Relaxed point defects in MgZr4O9 (C2/m)

Each is one defect in a periodic cell, named by the atoms that it adds and removes. Nearby atoms may have rearranged, and its site needn't be the most stable one. Unless it was free, the lattice is the bulk crystal's, which may come from another functional.

One interstitial Cu atom (CuMg8O72Zr32, charge +1), loosely relaxed in r2SCAN:
113
Lattice="-0.1348 -6.8468 5.9769 0.1348 -6.8468 -5.9769 16.1431 -5.1351 -0.0255" pbc="T T T"
Zr 9.588 -10.258 -5.264
O 5.469 -8.54 -4.989
O 12.747 -10.323 -4.86
Zr 3.366 -8.552 -4.921
O 10.496 -8.549 -4.533
O 15.678 -11.994 -4.206
Zr 13.661 -11.939 -4.049
O 4.078 -10.26 -3.634
Zr 6.166 -10.26 -3.597
O 4.08 -6.829 -3.598
Zr 6.173 -6.839 -3.579
O 2.103 -8.53 -3.281
O 2.046 -5.096 -3.316
O 9.294 -10.251 -3.105
Mg 0.168 -8.432 -3.064
O 9.29 -6.85 -3.104
Mg 16.205 -10.267 -2.95
O 7.023 -11.96 -2.848
O 7.018 -8.557 -2.845
O 14.218 -10.274 -2.688
O 14.362 -13.862 -2.485
Zr 10.12 -11.973 -2.385
O 12.247 -12.019 -2.373
Zr 10.145 -8.55 -2.361
O 12.237 -8.553 -2.33
Zr 2.759 -10.259 -1.914
Zr 2.647 -6.826 -1.914
Zr 2.624 -3.413 -1.933
O 0.609 -6.815 -1.77
O 0.577 -3.41 -1.785
O 0.771 -10.246 -1.713
Mg 15.114 -15.4 -1.465
O 5.843 -13.682 -1.427
O 5.795 -10.258 -1.43
O 5.835 -6.838 -1.426
O 3.525 -12.029 -1.077
O 3.523 -8.489 -1.077
O 3.459 -5.114 -1.072
O 10.767 -13.67 -0.984
Zr 12.806 -13.63 -1.014
O 10.868 -10.289 -0.965
Zr 12.961 -10.268 -1.037
O 10.869 -6.814 -0.967
Zr 12.961 -6.837 -1.038
O 8.78 -15.399 -0.689
Zr 6.689 -11.964 -0.692
O 8.773 -11.96 -0.712
Zr 6.695 -8.552 -0.692
O 8.793 -8.549 -0.717
Zr 6.694 -5.131 -0.683
O 8.781 -5.137 -0.706
O 13.683 -15.399 -0.254
O 13.989 -12.001 -0.332
O 14.03 -8.551 -0.333
O 13.983 -5.105 -0.332
Mg 0.083 -13.494 0.039
Mg 0.065 -7.024 0.031
Mg 0.049 -3.413 0.036
O 2.457 -10.258 0.3
O 2.147 -13.679 0.363
O 2.145 -6.84 0.364
O 2.119 -3.412 0.358
O 7.388 -13.683 0.725
Zr 9.45 -13.691 0.712
Cu 0.686 -10.272 0.729
O 7.382 -10.252 0.703
Zr 9.46 -10.265 0.688
O 7.392 -6.841 0.713
Zr 9.468 -6.834 0.689
O 7.387 -3.418 0.729
O 5.369 -11.978 1.004
O 5.37 -8.539 1.002
O 5.334 -5.135 0.987
O 12.612 -13.627 1.116
Zr 3.299 -12.013 1.074
O 12.753 -10.271 1.135
Zr 3.3 -8.502 1.075
O 12.752 -6.834 1.136
Zr 3.231 -5.121 1.056
O 10.322 -11.976 1.439
O 10.336 -8.551 1.418
O 10.329 -5.125 1.442
O 15.414 -15.402 1.758
O 15.544 -11.964 1.772
O 15.578 -8.559 1.808
Zr 13.423 -15.399 1.933
Zr 13.524 -12.012 1.929
Zr 13.528 -8.553 1.909
O 3.966 -10.258 2.418
Zr 6.042 -10.259 2.406
O 3.95 -6.841 2.38
Zr 6.047 -6.835 2.393
O 1.914 -8.571 2.664
O 1.967 -5.14 2.698
O 9.137 -10.265 2.84
O 9.14 -6.835 2.842
Mg 0.031 -5.249 2.905
Mg 16.071 -13.673 3.027
O 6.895 -11.975 3.139
O 6.899 -8.547 3.14
O 14.083 -13.677 3.288
O 14.226 -10.09 3.494
Zr 9.982 -11.973 3.591
O 12.109 -11.931 3.6
Zr 9.97 -8.551 3.575
O 12.051 -8.549 3.577
Zr 2.513 -6.847 4.061
O 0.475 -6.852 4.21
O 5.71 -10.26 4.564
O 3.326 -8.558 4.906
O 10.634 -10.276 4.992
Zr 12.672 -10.323 4.964
Zr 6.559 -8.545 5.295

One interstitial Cu atom (CuMg8O72Zr32, charge +3), loosely relaxed in r2SCAN:
113
Lattice="-0.1348 -6.8468 5.9769 0.1348 -6.8468 -5.9769 16.1431 -5.1351 -0.0255" pbc="T T T"
Zr 9.696 -10.264 -5.283
O 12.692 -10.106 -4.933
O 5.593 -8.6 -4.947
Zr 3.569 -8.683 -4.78
O 10.492 -8.545 -4.522
Cu 1.046 -6.841 -4.517
Zr 13.118 -11.968 -4.109
O 4.118 -6.847 -3.689
Zr 6.256 -10.276 -3.57
O 1.948 -8.217 -3.581
Zr 6.263 -6.846 -3.554
O 1.945 -5.476 -3.562
O 4.1 -10.236 -3.518
Mg 16.162 -13.941 -3.051
O 9.335 -10.304 -3.138
Mg 16.16 -9.995 -3.075
O 9.273 -6.846 -3.135
O 14.213 -13.574 -2.857
O 7.073 -11.995 -2.844
O 14.217 -10.36 -2.849
O 7.072 -8.575 -2.804
Zr 10.163 -8.551 -2.384
O 12.287 -8.531 -2.404
Zr 10.129 -11.975 -2.318
O 12.187 -11.968 -2.269
O 0.535 -6.879 -1.916
Zr 2.565 -6.852 -1.908
Zr 2.707 -10.439 -1.77
Zr 2.697 -3.262 -1.765
O 0.739 -10.222 -1.738
O 0.73 -3.488 -1.726
O 5.83 -13.691 -1.434
O 5.813 -10.303 -1.41
O 5.859 -6.839 -1.413
O 3.399 -8.584 -1.197
O 3.396 -5.114 -1.197
Zr 13.01 -13.679 -1.061
Zr 13.004 -10.259 -1.061
Zr 12.875 -6.881 -1.081
O 10.9 -13.738 -0.963
O 10.893 -10.207 -0.957
O 10.803 -6.861 -1.036
O 3.314 -12.211 -0.827
O 8.828 -15.388 -0.706
Zr 6.748 -11.991 -0.678
O 8.818 -11.979 -0.696
Zr 6.741 -8.569 -0.675
O 8.816 -8.546 -0.692
Zr 6.765 -5.118 -0.665
O 8.85 -5.137 -0.639
O 14.051 -15.381 -0.377
O 14.061 -11.968 -0.403
O 14.043 -8.549 -0.379
O 13.612 -5.127 -0.187
Mg 16.057 -11.971 -0.137
Mg 16.138 -8.239 0.036
Mg 0.023 -10.564 0.064
O 2.175 -6.846 0.294
O 2.293 -10.268 0.401
O 2.302 -3.422 0.397
O 16.019 -17.547 0.737
O 7.416 -13.686 0.71
Zr 9.521 -13.692 0.704
O 7.424 -10.254 0.706
Zr 9.515 -10.252 0.703
O 7.421 -6.845 0.724
Zr 9.546 -6.844 0.69
O 16.001 -6.386 0.724
O 7.462 -3.428 0.724
O 5.452 -11.941 1.039
O 5.34 -8.608 0.974
Zr 3.275 -8.539 0.987
O 12.543 -6.979 1.038
Zr 3.279 -5.15 0.984
O 5.35 -5.076 0.968
O 12.784 -13.648 1.111
O 12.792 -10.285 1.121
Zr 3.428 -11.853 1.206
O 10.357 -11.973 1.427
O 10.366 -8.556 1.45
O 10.631 -5.125 1.438
O 15.652 -11.969 1.713
O 15.55 -15.146 1.797
O 15.536 -8.793 1.803
Zr 13.543 -15.378 1.889
Zr 13.533 -8.537 1.873
Zr 13.616 -11.969 1.989
O 3.987 -6.842 2.261
Zr 6.129 -10.259 2.417
Zr 6.104 -6.844 2.373
O 3.968 -10.305 2.467
O 2.051 -8.6 2.705
O 2.054 -5.094 2.703
O 9.146 -10.25 2.844
O 9.209 -6.8 2.828
Mg 0.024 -8.471 2.912
Mg 0.03 -5.192 2.919
O 6.938 -8.533 3.128
O 6.949 -11.967 3.179
O 14.251 -13.487 3.505
Zr 10.011 -11.972 3.568
O 12.077 -11.973 3.567
O 14.288 -10.514 3.565
O 12.168 -8.573 3.57
Zr 10.044 -8.549 3.586
Zr 2.584 -6.847 3.829
O 0.658 -6.854 4.142
O 5.707 -10.236 4.576
O 10.674 -10.239 4.942
Zr 12.751 -10.209 4.908
O 3.183 -8.331 5.144
Mg 15.303 -11.948 5.254
Zr 6.641 -8.54 5.299

One interstitial Cu atom (CuMg8O72Zr32, charge -1), loosely relaxed in r2SCAN:
113
Lattice="-0.1348 -6.8468 5.9769 0.1348 -6.8468 -5.9769 16.1431 -5.1351 -0.0255" pbc="T T T"
Zr 9.632 -10.274 -5.292
O 5.576 -8.58 -4.965
O 12.802 -10.247 -4.937
Zr 3.495 -8.604 -4.91
Cu 1.632 -6.854 -4.795
O 10.488 -8.557 -4.558
O 15.715 -11.971 -4.374
Zr 13.631 -11.973 -4.09
Zr 6.177 -10.274 -3.56
O 4.187 -6.842 -3.577
Zr 6.232 -6.84 -3.559
O 4.089 -10.267 -3.53
O 2.084 -8.435 -3.365
O 2.096 -5.231 -3.346
O 9.316 -10.276 -3.131
O 9.301 -6.846 -3.146
Mg 0.086 -8.469 -2.965
Mg 0.09 -5.218 -2.968
O 14.247 -13.64 -2.757
O 7.022 -11.984 -2.84
O 14.247 -10.307 -2.756
O 7.045 -8.569 -2.807
Zr 10.18 -11.973 -2.382
O 12.262 -11.973 -2.381
Zr 10.15 -8.562 -2.395
O 12.236 -8.574 -2.426
Zr 2.645 -6.847 -1.892
Zr 2.622 -10.281 -1.841
O 0.609 -6.84 -1.777
Zr 2.631 -3.417 -1.845
O 0.677 -9.854 -1.722
O 0.668 -3.814 -1.73
O 5.876 -13.688 -1.404
O 5.839 -10.276 -1.398
O 5.872 -6.839 -1.399
Zr 13.002 -13.68 -1.085
O 0.565 -12.347 -1.106
Zr 12.998 -10.266 -1.085
Zr 12.887 -6.886 -1.124
O 10.877 -13.683 -0.993
O 3.414 -12.084 -0.999
O 10.874 -10.258 -0.991
O 3.477 -8.547 -1.044
O 10.818 -6.851 -1.017
O 3.481 -5.145 -1.04
O 8.814 -15.396 -0.722
Zr 6.736 -11.979 -0.683
O 8.817 -11.966 -0.729
Zr 6.698 -8.559 -0.655
O 8.795 -8.55 -0.713
Zr 6.702 -5.124 -0.654
O 8.801 -5.139 -0.706
O 13.984 -15.424 -0.399
O 13.978 -8.528 -0.401
O 13.785 -5.127 -0.394
O 14.117 -11.976 -0.347
Mg 0.183 -10.665 -0.056
Mg 0.213 -3.021 -0.036
Mg 0.071 -6.837 0.065
O 2.232 -10.271 0.387
O 2.122 -6.844 0.384
O 2.233 -3.42 0.384
O 7.438 -13.682 0.715
Zr 9.513 -13.689 0.672
Zr 9.5 -10.254 0.674
O 7.424 -10.246 0.725
O 7.39 -6.842 0.746
Zr 9.47 -6.836 0.687
O 7.428 -3.435 0.731
O 12.756 -13.669 1.032
O 5.438 -11.947 1.012
O 12.755 -10.281 1.033
O 5.334 -8.569 1.014
O 12.673 -6.852 1.038
O 5.335 -5.114 1.013
Zr 3.356 -11.931 1.07
Zr 3.204 -8.527 1.132
Zr 3.209 -5.161 1.132
O 10.341 -11.974 1.411
O 10.353 -8.541 1.413
O 10.372 -5.133 1.421
O 15.586 -15.49 1.696
O 15.587 -8.467 1.699
Zr 13.561 -15.411 1.841
Zr 13.562 -8.534 1.841
Zr 13.633 -11.972 1.918
O 15.654 -11.919 1.902
Zr 6.046 -10.256 2.413
O 3.908 -6.843 2.38
Zr 5.967 -6.841 2.411
O 3.957 -10.26 2.45
O 1.876 -8.588 2.743
O 1.887 -5.094 2.742
O 9.177 -10.254 2.83
O 9.184 -6.827 2.847
Mg -0.069 -4.866 3.008
Mg -0.06 -8.895 3.068
O 6.895 -8.542 3.135
O 14.114 -13.725 3.248
O 6.916 -11.959 3.17
O 14.098 -10.216 3.253
O 12.088 -11.979 3.52
Zr 10.012 -11.974 3.562
Zr 10.023 -8.541 3.571
O 12.103 -8.522 3.554
Zr 2.081 -6.844 4.315
O 5.711 -10.25 4.58
Zr 12.754 -10.219 4.853
O 0.435 -8.185 4.894
O 10.687 -10.255 4.958
O 3.284 -8.455 4.975
Zr 6.601 -8.545 5.295
Mg 15.521 -11.975 5.608

One interstitial Cu atom (CuMg8O72Zr32, atomic moments summing to 0.5 μB), loosely relaxed in r2SCAN:
113
Lattice="-0.1348 -6.8468 5.9769 0.1348 -6.8468 -5.9769 16.1431 -5.1351 -0.0255" pbc="T T T"
Zr 9.583 -10.268 -5.274
O 5.459 -8.549 -4.952
O 12.786 -10.307 -4.911
Zr 3.352 -8.535 -4.867
O 10.477 -8.565 -4.543
O 15.663 -11.983 -4.262
Zr 13.654 -11.976 -4.108
Zr 6.119 -10.249 -3.555
O 4.078 -6.812 -3.563
Zr 6.162 -6.826 -3.56
O 4.027 -10.235 -3.527
O 2.055 -8.494 -3.252
O 2.105 -5.048 -3.272
O 9.301 -10.265 -3.112
O 9.298 -6.859 -3.117
Mg 0.144 -8.194 -2.963
Mg 0.092 -5.034 -2.934
O 7.014 -11.954 -2.827
O 7.002 -8.543 -2.825
O 14.23 -10.294 -2.729
O 14.308 -13.839 -2.617
Zr 10.129 -11.986 -2.397
O 12.231 -12.027 -2.423
Zr 10.167 -8.563 -2.377
O 12.259 -8.578 -2.363
Zr 2.659 -6.747 -1.868
Zr 2.636 -3.38 -1.895
Zr 2.559 -10.141 -1.801
Mg 15.258 -15.458 -1.704
O 0.638 -6.571 -1.747
O 0.603 -3.383 -1.718
O 5.827 -13.671 -1.397
O 5.83 -10.249 -1.398
O 5.827 -6.823 -1.4
O 0.62 -9.218 -1.216
Zr 12.837 -13.691 -1.078
O 3.458 -11.94 -1.067
Zr 12.979 -10.305 -1.083
O 3.529 -8.477 -1.066
Zr 12.968 -6.866 -1.08
O 10.782 -13.705 -1.007
O 10.871 -10.295 -0.982
O 10.864 -6.836 -0.988
O 3.472 -5.072 -0.992
O 8.773 -15.413 -0.696
Zr 6.694 -11.957 -0.67
O 8.781 -11.975 -0.711
Zr 6.697 -8.537 -0.673
O 8.793 -8.548 -0.722
Zr 6.683 -5.118 -0.652
O 8.775 -5.137 -0.709
O 13.809 -15.423 -0.379
O 13.921 -12.055 -0.391
O 13.929 -5.144 -0.365
O 14.079 -8.582 -0.319
Mg 0.174 -7.448 -0.097
Mg 0.11 -13.3 0.001
Mg 0.077 -3.438 0.124
O 2.183 -13.671 0.377
Cu 0.536 -10.714 0.366
O 2.423 -10.21 0.387
O 2.174 -6.836 0.406
O 2.123 -3.387 0.419
O 7.39 -13.688 0.739
Zr 9.461 -13.703 0.701
Zr 9.473 -10.277 0.676
O 7.394 -10.246 0.72
O 7.388 -6.82 0.733
Zr 9.469 -6.842 0.679
O 7.376 -3.417 0.755
O 5.366 -11.97 1.012
O 5.374 -8.504 1.03
O 5.305 -5.101 1.03
O 12.624 -13.72 1.064
Zr 3.279 -11.97 1.078
O 12.754 -10.311 1.084
Zr 3.297 -8.495 1.111
O 12.723 -6.879 1.081
Zr 3.188 -5.089 1.141
O 10.335 -11.989 1.425
O 10.332 -8.564 1.408
O 10.333 -5.134 1.424
O 15.546 -12.18 1.623
O 15.518 -15.401 1.768
Zr 13.513 -12.085 1.849
Zr 13.534 -15.437 1.887
Zr 13.528 -8.585 1.855
O 15.613 -8.65 1.953
Zr 6.055 -10.247 2.423
O 3.925 -6.784 2.443
Zr 6.029 -6.817 2.421
O 4 -10.235 2.451
O 1.953 -8.57 2.7
O 9.14 -10.281 2.832
O 9.149 -6.848 2.832
Mg -0.027 -5.568 2.787
O 1.84 -5.042 2.788
Mg -0.048 -8.635 3.028
O 6.886 -11.969 3.161
O 6.891 -8.527 3.166
O 14.088 -13.708 3.253
O 14.225 -10.217 3.389
O 12.06 -8.601 3.525
Zr 9.995 -11.989 3.584
O 12.103 -11.973 3.556
Zr 9.977 -8.57 3.567
Zr 2.507 -6.828 4.127
O 0.472 -6.974 4.19
O 5.715 -10.251 4.585
Zr 12.715 -10.338 4.919
O 10.653 -10.289 4.98
O 3.344 -8.537 4.952
Zr 6.55 -8.541 5.322

One interstitial Cu atom (CuMg8O72Zr32, charge +2, atomic moments summing to 1 μB), loosely relaxed in r2SCAN:
113
Lattice="-0.1348 -6.8468 5.9769 0.1348 -6.8468 -5.9769 16.1431 -5.1351 -0.0255" pbc="T T T"
Zr 9.592 -10.258 -5.271
O 5.454 -8.544 -4.967
O 12.773 -10.286 -4.9
Zr 3.35 -8.559 -4.885
O 10.495 -8.549 -4.539
O 15.669 -11.907 -4.236
Zr 13.639 -11.928 -4.073
O 4.072 -10.26 -3.599
Zr 6.173 -10.261 -3.584
O 4.062 -6.854 -3.562
Zr 6.18 -6.846 -3.561
O 2.054 -5.084 -3.291
O 2.069 -8.589 -3.217
O 9.29 -10.253 -3.116
Mg 0.152 -8.283 -3.117
O 9.282 -6.849 -3.115
Mg 0.074 -5.119 -2.919
O 7.027 -11.956 -2.828
O 7.021 -8.563 -2.825
O 14.228 -10.243 -2.721
O 14.339 -13.778 -2.583
Zr 10.115 -11.971 -2.391
O 12.252 -11.997 -2.388
O 12.252 -8.552 -2.363
Zr 10.143 -8.55 -2.374
Zr 2.8 -10.258 -1.875
Zr 2.657 -6.821 -1.875
Zr 2.62 -3.413 -1.902
Mg 15.083 -15.4 -1.774
O 0.613 -6.793 -1.784
O 0.566 -3.413 -1.752
O 5.831 -13.679 -1.413
O 5.769 -10.259 -1.41
O 0.745 -10.233 -1.37
O 5.826 -6.842 -1.412
Zr 12.952 -10.269 -1.077
Zr 12.952 -6.834 -1.077
O 10.79 -13.674 -0.998
Zr 12.827 -13.636 -1.044
O 3.512 -12.026 -1.032
O 10.866 -10.277 -0.984
O 3.512 -8.492 -1.031
O 10.867 -6.825 -0.987
O 3.449 -5.116 -1.032
O 8.783 -15.399 -0.693
Zr 6.689 -11.964 -0.676
O 8.776 -11.964 -0.708
Zr 6.696 -8.553 -0.675
O 8.793 -8.549 -0.712
Zr 6.692 -5.133 -0.667
O 8.784 -5.134 -0.702
O 13.999 -11.996 -0.362
O 13.997 -5.108 -0.361
O 13.821 -15.399 -0.336
O 14.051 -8.551 -0.32
Mg 0.021 -13.52 -0.009
Mg 0.018 -7.011 -0.012
Mg 0.047 -3.416 0.092
O 2.12 -13.681 0.393
O 2.47 -10.26 0.377
O 2.12 -6.838 0.395
O 2.106 -3.413 0.391
Cu 0.655 -10.254 0.524
O 7.386 -13.69 0.732
Zr 9.454 -13.691 0.705
O 7.379 -10.255 0.709
Zr 9.466 -10.265 0.684
O 7.392 -6.834 0.724
Zr 9.473 -6.834 0.686
O 7.384 -3.417 0.738
O 5.371 -11.995 1.034
O 5.372 -8.523 1.033
O 5.32 -5.133 1.01
O 12.639 -13.664 1.077
Zr 3.315 -12.036 1.126
O 12.732 -10.284 1.087
Zr 3.317 -8.482 1.127
O 12.73 -6.819 1.087
Zr 3.216 -5.114 1.093
O 10.337 -11.977 1.435
O 10.358 -8.552 1.416
O 10.345 -5.123 1.436
O 15.52 -15.398 1.721
O 15.534 -12.049 1.74
Zr 13.468 -8.551 1.832
Zr 13.469 -15.398 1.91
Zr 13.503 -12.022 1.905
O 15.576 -8.556 1.914
O 3.976 -10.259 2.449
Zr 6.055 -10.26 2.43
O 3.93 -6.818 2.416
Zr 6.053 -6.829 2.412
O 1.92 -8.588 2.687
O 9.136 -10.262 2.834
O 9.144 -6.837 2.836
Mg 0.016 -5.399 2.849
O 1.931 -5.081 2.762
Mg -0.061 -8.557 3.059
O 6.898 -11.981 3.159
O 6.9 -8.541 3.16
O 14.093 -13.706 3.257
O 14.205 -10.175 3.395
Zr 9.975 -11.976 3.585
O 12.113 -11.952 3.587
Zr 9.973 -8.551 3.572
O 12.081 -8.552 3.558
Zr 2.522 -6.852 4.101
O 0.478 -6.878 4.193
O 5.708 -10.261 4.58
Zr 12.691 -10.315 4.933
O 3.315 -8.557 4.944
O 10.654 -10.272 4.977
Zr 6.557 -8.544 5.31
